Relaxed point defects in CuMoO4 (P-1)

Each is one defect in a periodic cell, named by the atoms that it adds and removes. Nearby atoms may have rearranged, and its site needn't be the most stable one. Unless it was free, the lattice is the bulk crystal's, which may come from another functional.

One O vacancy (Cu16Mo16O63, net moment 0.8 μB), relaxed in r2SCAN:
95
Lattice="-8.5952 5.6958 0.0442 -0.4278 -5.6416 -9.702 -0.9248 -0.3434 19.4123" pbc="T T T"
O -1.467 -5.002 -6.923
O -5.906 -2.01 -6.893
Cu -2.582 -3.724 -6.072
Mo -4.742 -0.967 -6.086
O -3.531 -2.157 -5.377
O -8.084 0.475 -5.041
O -5.576 -0.479 -4.579
O -1.544 -3.582 -4.438
Cu -2.358 -1.962 -3.749
Mo -8.953 0.965 -3.572
O -3.573 -0.783 -2.861
O -7.803 2.015 -2.758
O -1.624 -5.075 -2.071
O -1.371 -2.078 -2.07
O -5.508 0.662 -2.15
O -6.128 -1.965 -1.926
Mo -4.686 -1.071 -1.48
Cu -2.812 -3.82 -1.184
Mo -0.264 -1.017 -1.221
Cu -6.696 1.909 -1.171
O -3.813 -2.29 -0.415
O -7.66 3.513 -0.409
O -4.143 0.212 -0.126
O -8.232 0.405 -0.127
O -1.208 -0.527 0.207
O -1.789 -3.63 0.494
O -5.737 2.105 0.55
Cu -2.789 -2.049 1.239
Mo -9.198 0.888 1.291
Cu -6.665 3.693 1.266
Mo -4.594 0.992 1.462
O -3.283 1.977 2.04
O -4.032 -0.799 2.137
O -7.827 4.956 2.117
O -8.094 1.929 2.18
O -1.904 -5.161 2.792
O -6.401 -2.156 2.786
O -1.66 -2.111 2.804
O -5.84 0.623 2.829
Mo -0.491 -1.095 3.634
Cu -3.076 -3.926 3.679
Mo -5.233 -1.205 3.687
Cu -6.999 1.865 3.768
O -4.063 -2.378 4.447
O -7.891 3.433 4.478
O -3.882 0.387 4.623
O -8.6 0.333 4.69
O -6.132 -0.682 5.111
O -1.364 -0.62 5.097
O -2.07 -3.709 5.343
O -5.916 2.07 5.407
Cu -2.994 -2.126 6.079
Mo -4.698 0.868 6.128
Cu -6.834 3.63 6.148
Mo -9.464 0.803 6.163
O -4.169 -0.863 6.946
O -3.557 1.919 6.94
O -8.309 1.83 6.995
O -7.989 4.873 6.981
O -2.161 -5.245 7.639
O -6.621 -2.254 7.636
O -1.855 -2.193 7.632
O -5.994 0.521 7.666
Cu -3.253 -3.911 8.46
Mo -5.479 -1.221 8.48
Mo -0.696 -1.158 8.454
Cu -7.154 1.785 8.537
O -4.258 -2.412 9.231
O -8.118 3.321 9.284
O -8.843 0.229 9.532
O -4.073 0.326 9.504
O -1.55 -0.682 9.928
O -6.339 -0.779 9.953
O -2.304 -3.789 10.159
O -6.159 1.966 10.211
Cu -3.237 -2.213 10.893
Mo -9.72 0.7 10.99
Mo -4.939 0.783 10.973
Cu -7.205 3.421 10.999
O -4.402 -0.957 11.784
O -8.57 1.746 11.815
O -3.793 1.808 11.823
O -8.264 4.772 11.832
O -2.106 -2.286 12.45
O -6.244 0.414 12.491
Mo -0.971 -1.255 13.31
Cu -7.433 1.674 13.363
O -8.373 3.25 14.121
O -4.307 0.272 14.322
O -1.855 -0.812 14.787
O -6.351 1.985 14.982
Mo -5.247 0.771 15.745
Cu -7.364 3.474 15.789
O -4.051 1.664 16.674
O -8.519 4.705 16.682
